Relaxed structures from a DFT study of the etch step *HfF4 + *O + HF(g) + H2O(g) → *HfF4-F + *O-H + H2O(g) (HF splitting its H-F bond over HfF4 and O, with H2O as the proton's relay) on fluorinated monoclinic HfO2(-111), with 18.3 F per nm²

They can include metastable forms and reference structures, such as a clean host or a free molecule. Learned potentials proposed many of the starting structures, and made any amorphous part.

A slab (F49H3Hf36O49), relaxed in r2SCAN+rVV10 with the first 48 atoms held:
137
Lattice="11.8704 0 0 -4.9449 11.0328 0 0 0 27.5" pbc="T T F"
F 9.338 1.95 6.002
F 3.736 5.632 6
F -1.868 9.308 6
F 6.496 1.331 6.55
F 0.893 5.012 6.549
F 7.156 8.689 6.55
F 2.478 2.904 6.79
F 8.741 6.584 6.793
F 3.136 10.257 6.793
F -0.059 2.375 6.91
F 6.208 6.051 6.912
F 0.603 9.726 6.913
F 7.902 3.656 7.112
F 2.297 7.333 7.113
F -3.308 11.009 7.113
F 10.588 0.273 7.436
F 4.982 3.952 7.436
F -0.624 7.63 7.437
O 4.238 0.622 7.831
Hf 9.644 2.478 7.787
O -1.368 4.301 7.831
Hf 4.039 6.155 7.787
O 4.898 7.978 7.832
Hf -1.566 9.832 7.786
Hf 6.326 0.195 8.047
Hf 0.721 3.875 8.045
Hf 6.986 7.552 8.046
Hf 3.796 2.488 8.232
Hf -1.809 6.166 8.234
Hf 4.457 9.844 8.233
F 8.348 0.873 8.5
F 2.743 4.551 8.499
F -2.862 8.229 8.502
Hf 0.484 0.349 8.714
Hf 6.749 4.027 8.713
Hf 1.143 7.705 8.713
F 1.806 2.053 8.871
O 5.873 2.157 8.941
F 8.072 5.729 8.873
O 0.267 5.835 8.941
F 2.467 9.407 8.875
O 6.533 9.512 8.942
O -0.677 2.062 9.205
O 5.588 5.74 9.205
O -0.017 9.419 9.206
O 8.494 3.226 9.455
O 2.889 6.904 9.455
O -2.716 10.583 9.456
O 3.812 2.912 10.187
O -1.792 6.587 10.174
O 4.473 10.274 10.166
O 6.596 0.209 10.49
O 1.01 3.889 10.509
O 7.265 7.553 10.478
O 0.211 0.254 10.816
O 6.474 3.93 10.821
O 0.877 7.604 10.816
Hf 5.492 1.983 11.13
Hf -0.115 5.659 11.11
Hf 6.17 9.324 11.083
O 4.865 7.778 11.248
O 4.208 0.418 11.289
Hf -0.285 2.327 11.297
O -1.402 4.101 11.259
Hf 5.978 5.993 11.295
Hf 0.367 9.669 11.288
O 9.644 1.687 11.546
Hf 8.53 3.468 11.513
O 4.026 5.366 11.541
Hf 2.934 7.158 11.491
O -1.58 9.036 11.509
Hf -2.685 10.811 11.507
Hf 8.35 0.133 11.707
Hf 2.774 3.789 11.748
Hf -2.846 7.48 11.73
O 1.767 1.844 11.988
O 8.034 5.524 11.982
O 2.419 9.208 11.984
O 7.257 1.908 12.337
O -3.974 9.245 12.329
O 1.646 5.587 12.364
O 5.085 10.198 12.626
O 4.428 2.847 12.708
O -1.149 6.556 12.659
O -0.227 2.656 13.344
O 6.019 6.291 13.333
O 0.383 9.872 13.347
O 8.888 3.715 13.627
O 3.267 7.391 13.596
O -2.351 10.999 13.585
O 3.036 10.968 13.84
F 0.136 0.091 13.897
O 2.379 3.608 13.915
O -3.241 7.305 13.865
F 6.427 3.755 13.954
Hf 1.493 1.743 14.057
Hf 7.742 5.456 14.063
Hf 2.136 9.125 14.08
F 0.815 7.384 14.161
F 5.575 1.185 14.329
F 6.153 8.595 14.318
F -0.108 5.01 14.433
Hf 2.039 5.615 14.566
Hf 5.096 10.637 14.561
Hf 7.596 1.906 14.743
Hf 4.5 3.286 14.73
Hf -1.222 6.981 14.672
Hf -3.682 9.306 14.729
O 4.068 5.188 14.816
O 9.698 1.496 14.852
Hf -1.376 3.341 15.039
O -1.625 8.881 14.959
Hf -0.744 10.669 15.021
Hf 4.871 7.023 15.057
F 3.304 1.67 15.189
F -2.414 5.455 15.386
F 3.913 9.158 15.363
F 0.376 2.152 15.676
F 6.585 5.795 15.683
F 1.018 9.566 15.696
F 2.779 7.033 15.894
F -2.93 10.791 15.904
F 6.016 2.777 16.008
F 8.48 3.29 15.981
F 6.433 10.26 15.998
F 7.573 0.704 16.224
F 1.631 4.735 16.21
F 8.025 8.145 16.224
F -0.299 6.8 16.337
F 4.509 0.236 16.805
F 5.204 7.507 16.846
O 3.795 3.453 16.893
F -0.961 3.809 16.862
H 2.871 3.617 17.179
H 4.133 2.737 17.449
H 0.547 3.4 17.758
F 1.321 3.061 18.168

A slab (F49H3Hf36O49), relaxed in r2SCAN+rVV10 with the first 48 atoms held:
137
Lattice="11.8704 0 0 -4.9449 11.0328 0 0 0 27.5" pbc="T T F"
F 9.338 1.95 6.002
F 3.736 5.632 6
F -1.868 9.308 6
F 6.496 1.331 6.55
F 0.893 5.012 6.549
F 7.156 8.689 6.55
F 2.478 2.904 6.79
F 8.741 6.584 6.793
F 3.136 10.257 6.793
F -0.059 2.375 6.91
F 6.208 6.051 6.912
F 0.603 9.726 6.913
F 7.902 3.656 7.112
F 2.297 7.333 7.113
F -3.308 11.009 7.113
F 10.588 0.273 7.436
F 4.982 3.952 7.436
F -0.624 7.63 7.437
O 4.238 0.622 7.831
Hf 9.644 2.478 7.787
O -1.368 4.301 7.831
Hf 4.039 6.155 7.787
O 4.898 7.978 7.832
Hf -1.566 9.832 7.786
Hf 6.326 0.195 8.047
Hf 0.721 3.875 8.045
Hf 6.986 7.552 8.046
Hf 3.796 2.488 8.232
Hf -1.809 6.166 8.234
Hf 4.457 9.844 8.233
F 8.348 0.873 8.5
F 2.743 4.551 8.499
F -2.862 8.229 8.502
Hf 0.484 0.349 8.714
Hf 6.749 4.027 8.713
Hf 1.143 7.705 8.713
F 1.806 2.053 8.871
O 5.873 2.157 8.941
F 8.072 5.729 8.873
O 0.267 5.835 8.941
F 2.467 9.407 8.875
O 6.533 9.512 8.942
O -0.677 2.062 9.205
O 5.588 5.74 9.205
O -0.017 9.419 9.206
O 8.494 3.226 9.455
O 2.889 6.904 9.455
O -2.716 10.583 9.456
O 3.811 2.911 10.187
O -1.792 6.588 10.171
O 4.471 10.275 10.166
O 6.598 0.208 10.494
O 1.009 3.885 10.508
O 7.263 7.555 10.471
O 0.213 0.258 10.816
O 6.476 3.93 10.82
O 0.875 7.603 10.815
Hf 5.492 1.985 11.131
Hf -0.112 5.656 11.109
Hf 6.167 9.326 11.08
O 4.865 7.777 11.24
O 4.212 0.418 11.295
Hf -0.282 2.325 11.305
O -1.401 4.101 11.259
Hf 5.976 5.994 11.284
Hf 0.37 9.667 11.292
Hf 8.533 3.469 11.515
O 4.027 5.364 11.541
Hf 2.929 7.152 11.49
O -1.579 9.04 11.515
Hf -2.685 10.819 11.508
O 9.643 1.686 11.551
Hf 8.35 0.128 11.711
Hf -2.849 7.486 11.719
Hf 2.769 3.791 11.755
O 1.775 1.844 12.002
O 8.023 5.534 11.981
O 2.417 9.2 11.993
O 7.259 1.908 12.345
O -3.977 9.252 12.321
O 1.645 5.582 12.363
O -1.163 6.554 12.648
O 5.089 10.199 12.625
O 4.428 2.854 12.705
O -0.214 2.652 13.347
O 6.005 6.296 13.332
O 0.39 9.866 13.355
O 8.888 3.731 13.619
O 3.307 7.393 13.582
O -2.351 10.991 13.588
O 3.037 10.952 13.844
F 0.135 0.093 13.907
O 2.389 3.616 13.93
F 6.418 3.786 13.935
O -3.244 7.323 13.855
Hf 1.49 1.75 14.081
Hf 7.752 5.462 14.06
F 0.814 7.382 14.088
Hf 2.142 9.106 14.098
F 5.582 1.184 14.312
F 6.168 8.604 14.32
F -0.123 5.011 14.417
Hf 1.995 5.599 14.623
Hf -1.22 6.997 14.648
Hf 5.092 10.654 14.56
Hf 7.596 1.91 14.729
Hf 4.505 3.299 14.724
Hf -3.676 9.322 14.715
O 9.69 1.508 14.847
O 4.053 5.205 14.902
Hf 4.866 7.032 14.981
O -1.631 8.891 14.98
Hf -0.733 10.673 15.008
Hf -1.38 3.355 15.065
F 3.334 1.668 15.173
F -2.421 5.494 15.381
F 3.944 9.144 15.368
F 0.374 2.18 15.694
F 6.593 5.843 15.675
F 1.017 9.563 15.703
F 2.682 7.115 15.849
F -2.964 10.831 15.89
F 6.047 2.776 15.976
F 8.454 3.319 15.955
F 6.397 10.267 16.013
F 7.581 0.703 16.212
F 1.59 4.747 16.248
F 7.996 8.177 16.224
F -0.239 6.818 16.282
F 4.5 0.243 16.799
O 3.757 3.371 16.837
F -1.053 3.848 16.853
F 5.069 7.372 16.887
H 3.985 2.601 17.376
H 3.852 4.178 17.396
H 4.591 6.271 17.878
F 4.269 5.478 18.299

A slab (F49H3Hf36O49), relaxed in r2SCAN+rVV10 with the first 48 atoms held:
137
Lattice="11.8704 0 0 -4.9449 11.0328 0 0 0 27.5" pbc="T T F"
F 9.338 1.95 6.002
F 3.736 5.632 6
F -1.868 9.308 6
F 6.496 1.331 6.55
F 0.893 5.012 6.549
F 7.156 8.689 6.55
F 2.478 2.904 6.79
F 8.741 6.584 6.793
F 3.136 10.257 6.793
F -0.059 2.375 6.91
F 6.208 6.051 6.912
F 0.603 9.726 6.913
F 7.902 3.656 7.112
F 2.297 7.333 7.113
F -3.308 11.009 7.113
F 10.588 0.273 7.436
F 4.982 3.952 7.436
F -0.624 7.63 7.437
O 4.238 0.622 7.831
Hf 9.644 2.478 7.787
O -1.368 4.301 7.831
Hf 4.039 6.155 7.787
O 4.898 7.978 7.832
Hf -1.566 9.832 7.786
Hf 6.326 0.195 8.047
Hf 0.721 3.875 8.045
Hf 6.986 7.552 8.046
Hf 3.796 2.488 8.232
Hf -1.809 6.166 8.234
Hf 4.457 9.844 8.233
F 8.348 0.873 8.5
F 2.743 4.551 8.499
F -2.862 8.229 8.502
Hf 0.484 0.349 8.714
Hf 6.749 4.027 8.713
Hf 1.143 7.705 8.713
F 1.806 2.053 8.871
O 5.873 2.157 8.941
F 8.072 5.729 8.873
O 0.267 5.835 8.941
F 2.467 9.407 8.875
O 6.533 9.512 8.942
O -0.677 2.062 9.205
O 5.588 5.74 9.205
O -0.017 9.419 9.206
O 8.494 3.226 9.455
O 2.889 6.904 9.455
O -2.716 10.583 9.456
O 3.812 2.911 10.187
O -1.794 6.587 10.174
O 4.473 10.272 10.165
O 6.597 0.207 10.492
O 1.01 3.889 10.509
O 7.262 7.554 10.478
O 0.213 0.256 10.817
O 6.474 3.93 10.821
O 0.876 7.603 10.816
Hf 5.493 1.983 11.131
Hf -0.119 5.659 11.11
Hf 6.171 9.325 11.084
O 4.211 0.418 11.291
Hf -0.283 2.326 11.303
O -1.402 4.101 11.259
Hf 5.977 5.993 11.295
O 4.864 7.778 11.253
Hf 0.367 9.668 11.287
O 9.645 1.687 11.547
Hf 8.531 3.47 11.514
O 4.023 5.364 11.542
Hf 2.933 7.156 11.488
O -1.581 9.039 11.507
Hf -2.686 10.816 11.508
Hf 8.354 0.131 11.706
Hf 2.772 3.785 11.747
Hf -2.848 7.484 11.729
O 1.773 1.845 11.994
O 8.029 5.529 11.979
O 2.421 9.201 11.986
O 7.26 1.907 12.338
O -3.975 9.25 12.328
O 1.642 5.585 12.366
O 5.091 10.2 12.626
O 4.428 2.85 12.707
O -1.152 6.561 12.657
O -0.215 2.656 13.344
O 6.008 6.288 13.336
O 0.379 9.858 13.346
O 8.884 3.72 13.619
O 3.256 7.368 13.603
O -2.351 11.002 13.588
O 3.037 10.956 13.831
F 0.136 0.093 13.908
O 2.384 3.615 13.923
F 6.421 3.765 13.941
O -3.246 7.312 13.86
Hf 1.489 1.75 14.072
Hf 7.741 5.456 14.06
Hf 2.132 9.118 14.08
F 0.808 7.381 14.162
F 5.576 1.169 14.304
F 6.155 8.593 14.318
F -0.117 5.019 14.428
Hf 2.034 5.613 14.551
Hf 5.093 10.639 14.563
Hf 7.602 1.898 14.725
Hf 4.511 3.288 14.728
Hf -1.229 6.984 14.672
Hf -3.684 9.31 14.727
O 9.702 1.497 14.841
O 4.06 5.186 14.865
O -1.63 8.886 14.963
Hf -0.743 10.672 15.014
Hf -1.38 3.35 15.058
Hf 4.87 7.023 15.056
F 3.32 1.676 15.189
F -2.431 5.472 15.383
F 3.915 9.143 15.355
F 0.386 2.181 15.693
F 6.584 5.798 15.683
F 1.016 9.568 15.695
F 2.75 7.033 15.899
F -2.94 10.806 15.901
F 6.05 2.736 15.975
F 8.462 3.294 15.961
F 6.423 10.253 16.004
F 7.601 0.683 16.204
F 1.571 4.767 16.226
F 8.022 8.15 16.224
F -0.312 6.817 16.345
F 4.509 0.246 16.801
F -1.041 3.845 16.848
O 3.857 3.403 16.881
F 5.185 7.487 16.854
H 4.119 2.654 17.432
H 3.457 4.093 17.46
H 1.963 5.246 17.811
F 2.669 5.148 18.427

A slab (F49H3Hf36O49), relaxed in r2SCAN+rVV10 with the first 48 atoms held:
137
Lattice="11.8704 0 0 -4.9449 11.0328 0 0 0 27.5" pbc="T T F"
F 9.338 1.95 6.002
F 3.736 5.632 6
F -1.868 9.308 6
F 6.496 1.331 6.55
F 0.893 5.012 6.549
F 7.156 8.689 6.55
F 2.478 2.904 6.79
F 8.741 6.584 6.793
F 3.136 10.257 6.793
F -0.059 2.375 6.91
F 6.208 6.051 6.912
F 0.603 9.726 6.913
F 7.902 3.656 7.112
F 2.297 7.333 7.113
F -3.308 11.009 7.113
F 10.588 0.273 7.436
F 4.982 3.952 7.436
F -0.624 7.63 7.437
O 4.238 0.622 7.831
Hf 9.644 2.478 7.787
O -1.368 4.301 7.831
Hf 4.039 6.155 7.787
O 4.898 7.978 7.832
Hf -1.566 9.832 7.786
Hf 6.326 0.195 8.047
Hf 0.721 3.875 8.045
Hf 6.986 7.552 8.046
Hf 3.796 2.488 8.232
Hf -1.809 6.166 8.234
Hf 4.457 9.844 8.233
F 8.348 0.873 8.5
F 2.743 4.551 8.499
F -2.862 8.229 8.502
Hf 0.484 0.349 8.714
Hf 6.749 4.027 8.713
Hf 1.143 7.705 8.713
F 1.806 2.053 8.871
O 5.873 2.157 8.941
F 8.072 5.729 8.873
O 0.267 5.835 8.941
F 2.467 9.407 8.875
O 6.533 9.512 8.942
O -0.677 2.062 9.205
O 5.588 5.74 9.205
O -0.017 9.419 9.206
O 8.494 3.226 9.455
O 2.889 6.904 9.455
O -2.716 10.583 9.456
O 3.809 2.906 10.194
O -1.79 6.585 10.168
O 4.473 10.285 10.165
O 6.603 0.216 10.511
O 1.016 3.875 10.522
O 7.261 7.565 10.471
O 0.216 0.263 10.819
O 6.476 3.933 10.821
O 0.874 7.596 10.815
Hf 5.493 1.994 11.148
Hf -0.109 5.648 11.108
Hf 6.15 9.337 11.094
O 4.856 7.776 11.214
O 4.215 0.419 11.291
Hf -0.273 2.322 11.326
O -1.397 4.099 11.259
Hf 5.974 6 11.28
Hf 0.376 9.669 11.283
Hf 8.537 3.475 11.514
Hf 2.933 7.147 11.478
O -1.581 9.044 11.513
Hf -2.68 10.833 11.499
O 9.647 1.692 11.557
O 4.031 5.359 11.555
Hf 8.364 0.129 11.723
Hf -2.845 7.486 11.701
Hf 2.781 3.761 11.781
O 1.779 1.829 12.045
O 8.017 5.547 11.972
O 2.423 9.192 11.976
O -3.981 9.263 12.328
O 7.267 1.927 12.364
O 1.648 5.568 12.369
O -1.165 6.55 12.642
O 5.072 10.172 12.641
O 4.432 2.846 12.722
O 6.032 6.384 13.324
O 0.395 9.854 13.338
O -0.196 2.661 13.363
O 8.888 3.779 13.606
O 3.295 7.38 13.574
O -2.344 10.968 13.588
O -3.224 7.342 13.845
O 3.012 10.951 13.843
F 0.074 0.082 13.96
O 2.384 3.594 13.975
F 6.402 3.839 13.963
Hf 7.757 5.49 14.052
F 0.8 7.388 14.065
Hf 2.145 9.096 14.075
Hf 1.475 1.716 14.157
F 5.602 1.185 14.323
F -0.122 5.039 14.425
F 6.176 8.704 14.443
Hf 2.015 5.608 14.55
Hf -1.213 7.021 14.644
Hf -3.621 9.356 14.595
Hf 5.026 10.695 14.622
Hf 7.595 1.945 14.715
O 9.666 1.575 14.76
Hf 4.498 3.319 14.79
O 4.061 5.255 14.803
Hf 4.881 7.068 14.967
O -1.624 8.923 14.982
Hf -0.69 10.687 14.987
Hf -1.385 3.393 15.063
F 3.362 1.644 15.203
F -2.425 5.533 15.38
F 3.912 9.095 15.361
F 0.343 2.254 15.726
F 6.617 5.931 15.67
F 1.061 9.608 15.687
F 2.58 7.131 15.829
F -3.224 10.987 15.783
F 8.445 3.363 15.938
F 6.065 2.759 15.991
F 7.674 0.713 16.191
F 1.575 4.825 16.25
F 7.958 8.365 16.201
F -0.272 6.865 16.304
F 6.011 10.49 16.255
F 3.824 3.525 16.688
F -0.611 11.03 16.841
F -1.089 3.9 16.859
F 4.881 7.138 16.927
H 3.594 4.588 17.546
H 2.432 5.638 17.748
H 3.931 6.193 17.746
O 3.337 5.454 18.075

A slab (F49HHf36O48), relaxed in r2SCAN+rVV10 with the first 48 atoms held:
134
Lattice="11.8704 0 0 -4.9449 11.0328 0 0 0 27.5" pbc="T T F"
F 9.338 1.95 6.002
F 3.736 5.632 6
F -1.868 9.308 6
F 6.496 1.331 6.55
F 0.893 5.012 6.549
F 7.156 8.689 6.55
F 2.478 2.904 6.79
F 8.741 6.584 6.793
F 3.136 10.257 6.793
F -0.059 2.375 6.91
F 6.208 6.051 6.912
F 0.603 9.726 6.913
F 7.902 3.656 7.112
F 2.297 7.333 7.113
F -3.308 11.009 7.113
F 10.588 0.273 7.436
F 4.982 3.952 7.436
F -0.624 7.63 7.437
O 4.238 0.622 7.831
Hf 9.644 2.478 7.787
O -1.368 4.301 7.831
Hf 4.039 6.155 7.787
O 4.898 7.978 7.832
Hf -1.566 9.832 7.786
Hf 6.326 0.195 8.047
Hf 0.721 3.875 8.045
Hf 6.986 7.552 8.046
Hf 3.796 2.488 8.232
Hf -1.809 6.166 8.234
Hf 4.457 9.844 8.233
F 8.348 0.873 8.5
F 2.743 4.551 8.499
F -2.862 8.229 8.502
Hf 0.484 0.349 8.714
Hf 6.749 4.027 8.713
Hf 1.143 7.705 8.713
F 1.806 2.053 8.871
O 5.873 2.157 8.941
F 8.072 5.729 8.873
O 0.267 5.835 8.941
F 2.467 9.407 8.875
O 6.533 9.512 8.942
O -0.677 2.062 9.205
O 5.588 5.74 9.205
O -0.017 9.419 9.206
O 8.494 3.226 9.455
O 2.889 6.904 9.455
O -2.716 10.583 9.456
O 3.824 2.922 10.163
O -1.805 6.6 10.175
O 4.47 10.243 10.18
O 6.621 0.189 10.47
O 0.977 3.888 10.479
O 7.268 7.554 10.503
O 0.206 0.239 10.812
O 6.469 3.917 10.822
O 0.864 7.617 10.804
Hf 5.535 1.954 11.052
Hf -0.12 5.653 11.085
Hf 6.179 9.324 11.092
O 4.222 0.41 11.201
Hf -0.3 2.309 11.3
O -1.412 4.097 11.3
Hf 5.964 5.977 11.305
O 4.88 7.766 11.297
Hf 0.37 9.661 11.295
O 9.617 1.672 11.522
Hf 8.52 3.45 11.524
O 4.028 5.342 11.539
Hf 2.923 7.147 11.502
Hf -2.673 10.839 11.513
O -1.566 9.045 11.568
Hf 8.346 0.12 11.728
Hf 2.722 3.814 11.712
Hf -2.869 7.487 11.746
O 1.736 1.852 11.94
O 8.017 5.51 12.007
O 2.421 9.184 12.01
O 7.219 1.89 12.343
O 1.624 5.625 12.29
O -3.934 9.272 12.352
O 4.393 2.724 12.649
O -1.193 6.54 12.644
O 5.124 10.216 12.642
H 4.072 1.902 13.052
O -0.289 2.548 13.342
O 5.964 6.159 13.366
O 0.436 10 13.356
O 2.85 0.297 13.567
O 3.276 7.338 13.614
O 8.803 3.647 13.652
O 2.235 3.676 13.741
O 3.047 10.954 13.84
O 8.578 7.254 13.897
F 0.799 7.428 13.944
F 0.252 0.015 13.983
Hf 1.505 1.846 14.073
Hf 7.689 5.374 14.089
Hf 2.147 9.103 14.106
F -0.136 4.917 14.298
F 6.155 8.502 14.317
F 6.339 3.66 14.353
F 5.478 1.328 14.579
Hf -1.193 6.932 14.589
Hf 5.138 10.609 14.573
Hf 1.94 5.54 14.661
Hf 7.591 1.859 14.83
O 9.693 1.44 14.897
O -1.63 8.834 14.877
Hf -3.735 9.161 14.859
O 4.028 5.064 15.01
Hf 4.809 6.92 15.045
Hf -0.748 10.652 15.008
Hf -1.382 3.295 15.068
F 3.919 9.139 15.345
F -2.392 5.446 15.356
F 3.108 2.028 15.517
F 0.326 2.096 15.693
F 6.586 5.779 15.744
F 0.961 9.471 15.703
Hf 4.598 3.333 15.792
F -2.848 10.719 15.845
F 2.711 7.011 15.899
F 8.557 3.242 16.029
F 0.102 6.576 16.034
F 6.471 10.124 16.028
F 7.627 0.544 16.226
F 1.741 4.415 16.177
F 8.08 8.036 16.363
F 6.305 2.631 16.485
F 4.51 0.343 16.753
F -0.942 3.909 16.797
F 5.162 7.494 16.81
F 4.213 3.836 17.53

A slab (F49HHf36O48), relaxed in r2SCAN+rVV10 with the first 48 atoms held:
134
Lattice="11.8704 0 0 -4.9449 11.0328 0 0 0 27.5" pbc="T T F"
F 9.338 1.95 6.002
F 3.736 5.632 6
F -1.868 9.308 6
F 0.893 5.012 6.549
F 6.496 1.331 6.55
F 7.156 8.689 6.55
F 2.478 2.904 6.79
F 8.741 6.584 6.793
F 3.136 10.257 6.793
F -0.059 2.375 6.91
F 6.208 6.051 6.912
F 0.603 9.726 6.913
F 7.902 3.656 7.112
F 2.297 7.333 7.113
F -3.308 11.009 7.113
F 10.588 0.273 7.436
F 4.982 3.952 7.436
F -0.624 7.63 7.437
O 4.238 0.622 7.831
Hf 9.644 2.478 7.787
O -1.368 4.301 7.831
Hf 4.039 6.155 7.787
O 4.898 7.978 7.832
Hf -1.566 9.832 7.786
Hf 6.326 0.195 8.047
Hf 0.721 3.875 8.045
Hf 6.986 7.552 8.046
Hf 3.796 2.488 8.232
Hf -1.809 6.166 8.234
Hf 4.457 9.844 8.234
F 8.348 0.873 8.5
F 2.743 4.551 8.499
F -2.862 8.229 8.502
Hf 0.484 0.349 8.714
Hf 6.749 4.027 8.713
Hf 1.144 7.705 8.713
F 1.806 2.053 8.871
O 5.873 2.157 8.941
F 8.072 5.729 8.874
O 0.267 5.835 8.941
F 2.467 9.407 8.875
O 6.533 9.512 8.942
O -0.677 2.062 9.205
O 5.588 5.74 9.205
O -0.017 9.419 9.206
O 8.494 3.226 9.455
O 2.889 6.904 9.455
O -2.716 10.583 9.456
O 3.819 2.878 10.162
O -1.812 6.605 10.179
O 4.47 10.227 10.197
O 6.639 0.175 10.505
O 0.958 3.893 10.451
O 7.265 7.574 10.533
O 0.2 0.235 10.823
O 6.481 3.921 10.816
O 0.865 7.623 10.796
Hf 5.53 1.945 11.069
Hf -0.142 5.671 11.106
Hf 6.168 9.336 11.146
O 4.231 0.416 11.233
Hf -0.296 2.321 11.293
O -1.428 4.108 11.295
Hf 5.97 5.99 11.294
O 4.88 7.761 11.338
Hf 0.372 9.653 11.284
O 9.624 1.675 11.509
Hf 8.523 3.457 11.508
O 4.016 5.347 11.484
Hf 2.923 7.129 11.499
O -1.576 9.055 11.523
Hf -2.674 10.84 11.506
Hf 2.712 3.819 11.654
Hf 8.378 0.104 11.754
Hf -2.843 7.494 11.773
O 1.757 1.851 11.909
O 8.022 5.526 11.999
O 2.426 9.14 12.044
O 1.606 5.636 12.274
O 7.239 1.898 12.367
O -3.927 9.28 12.398
O 4.471 2.878 12.6
O -1.159 6.577 12.679
O 5.087 10.178 12.719
H 4.915 3.529 13.156
O -0.182 2.73 13.295
O 0.385 9.878 13.348
O 5.904 6.046 13.373
O 2.816 0.268 13.56
O 8.715 3.64 13.656
O 2.285 3.69 13.661
O 3.244 7.197 13.659
O 2.954 10.915 13.832
O 8.561 7.251 13.918
F 0.227 0.062 13.996
Hf 1.534 1.864 14.035
Hf 7.671 5.39 14.066
Hf 2.123 9.041 14.099
F 0.811 7.352 14.314
F 5.544 1.281 14.432
O 9.787 1.519 14.441
F 6.151 8.447 14.403
F 6.358 3.608 14.526
F -0.11 5.051 14.461
Hf 2.079 5.455 14.603
Hf 7.726 1.839 14.682
Hf -1.272 6.962 14.708
Hf 5.053 10.64 14.703
O -1.656 8.901 14.797
Hf -3.753 9.225 14.83
Hf -0.752 10.694 14.918
Hf -1.32 3.334 15.046
O 4.131 4.846 15.176
Hf 4.817 6.8 15.151
F 9.433 5.364 15.34
F 3.873 9.016 15.299
F 2.972 2.236 15.51
F 0.296 2.069 15.64
F 1.013 9.707 15.715
F 6.662 5.83 15.768
F -2.797 10.76 15.864
Hf 4.75 3.04 15.999
F 8.719 3.057 16.035
F 2.823 6.84 15.993
F 8.476 0.389 16.086
F 6.476 10.174 16.059
F 1.627 4.511 16.182
F 6.559 2.22 16.437
F -0.493 6.892 16.443
F 8.155 8.107 16.351
F 4.491 0.832 16.565
F -0.907 3.86 16.809
F 5.204 7.493 16.864
F 4.565 3.613 17.745

A slab (F49HHf36O48), relaxed in r2SCAN+rVV10 with the first 48 atoms held:
134
Lattice="11.8704 0 0 -4.9449 11.0328 0 0 0 27.5" pbc="T T F"
F 9.338 1.95 6.002
F 3.736 5.632 6
F -1.868 9.308 6
F 6.496 1.331 6.55
F 0.893 5.012 6.549
F 7.156 8.689 6.55
F 2.478 2.904 6.79
F 8.741 6.584 6.793
F 3.136 10.257 6.793
F -0.059 2.375 6.91
F 6.208 6.051 6.912
F 0.603 9.726 6.913
F 7.902 3.656 7.112
F 2.297 7.333 7.113
F -3.308 11.009 7.113
F 10.588 0.273 7.436
F 4.982 3.952 7.436
F -0.624 7.63 7.437
O 4.238 0.622 7.831
Hf 9.644 2.478 7.787
O -1.368 4.301 7.831
Hf 4.039 6.155 7.787
O 4.898 7.978 7.832
Hf -1.566 9.832 7.786
Hf 6.326 0.195 8.047
Hf 0.721 3.875 8.045
Hf 6.986 7.552 8.046
Hf 3.796 2.488 8.232
Hf -1.809 6.166 8.234
Hf 4.457 9.844 8.233
F 8.348 0.873 8.5
F 2.743 4.551 8.499
F -2.862 8.229 8.502
Hf 0.484 0.349 8.714
Hf 6.749 4.027 8.713
Hf 1.143 7.705 8.713
F 1.806 2.053 8.871
O 5.873 2.157 8.941
F 8.072 5.729 8.873
O 0.267 5.835 8.941
F 2.467 9.407 8.875
O 6.533 9.512 8.942
O -0.677 2.062 9.205
O 5.588 5.74 9.205
O -0.017 9.419 9.206
O 8.494 3.226 9.455
O 2.889 6.904 9.455
O -2.716 10.583 9.456
O 3.808 2.904 10.194
O -1.787 6.598 10.16
O 4.465 10.278 10.166
O 6.607 0.201 10.523
O 1.013 3.873 10.512
O 7.253 7.564 10.461
O 0.22 0.275 10.816
O 6.476 3.93 10.819
O 0.875 7.6 10.814
Hf 5.492 1.993 11.15
Hf -0.111 5.644 11.098
Hf 6.15 9.342 11.082
O -1.403 4.097 11.237
O 4.864 7.774 11.25
O 4.221 0.416 11.292
Hf -0.274 2.327 11.322
Hf 5.972 5.994 11.272
Hf 0.386 9.661 11.302
Hf 8.536 3.472 11.512
O 4.03 5.354 11.544
Hf 2.931 7.14 11.487
O -1.569 9.045 11.536
Hf -2.674 10.843 11.498
O 9.646 1.689 11.566
Hf 8.353 0.124 11.737
Hf -2.854 7.494 11.683
Hf 2.779 3.774 11.783
O 8.007 5.554 11.962
O 2.444 9.159 12.026
O 1.786 1.845 12.052
O -3.976 9.278 12.3
O 7.267 1.928 12.368
O 1.635 5.569 12.353
O -1.211 6.517 12.622
O 5.078 10.192 12.624
O 4.441 2.855 12.72
O 5.988 6.283 13.342
O -0.173 2.716 13.356
O 0.429 9.888 13.351
O 8.894 3.788 13.597
O 3.331 7.269 13.609
O -2.343 10.976 13.579
O -3.251 7.361 13.826
F 0.085 0.142 13.893
F 0.744 7.428 13.897
O 3.017 10.949 13.858
O 2.451 3.673 13.984
F 6.414 3.831 14.013
Hf 7.769 5.486 14.041
Hf 2.15 9.051 14.139
Hf 1.485 1.758 14.153
F 5.6 1.23 14.33
F 6.22 8.723 14.325
F -0.11 5.067 14.407
Hf 1.939 5.69 14.587
Hf -1.238 7.049 14.597
Hf -3.621 9.405 14.584
Hf 5.048 10.736 14.58
Hf 7.617 1.943 14.735
O 9.689 1.604 14.755
Hf 4.526 3.255 14.814
Hf 4.984 7.164 14.967
O -1.636 8.943 14.97
Hf -0.678 10.689 14.976
Hf -1.374 3.426 15.067
F 3.367 1.622 15.157
O 4.047 5.317 15.221
F 3.974 9.111 15.305
F -2.412 5.551 15.362
F 0.35 2.297 15.716
F 6.683 6.006 15.673
F 2.324 7.387 15.723
F 1.064 9.683 15.703
F 1.687 0.017 15.755
F 8.465 3.383 15.936
F 6.096 2.733 16.029
F 7.733 0.715 16.207
H 3.898 5.093 16.182
F -0.218 6.878 16.199
F 7.949 8.4 16.175
F 6.095 10.44 16.161
F 1.639 4.884 16.258
F 3.798 3.455 16.615
F 4.296 0.012 16.827
F -1.065 3.953 16.847
F 4.884 7.271 16.846
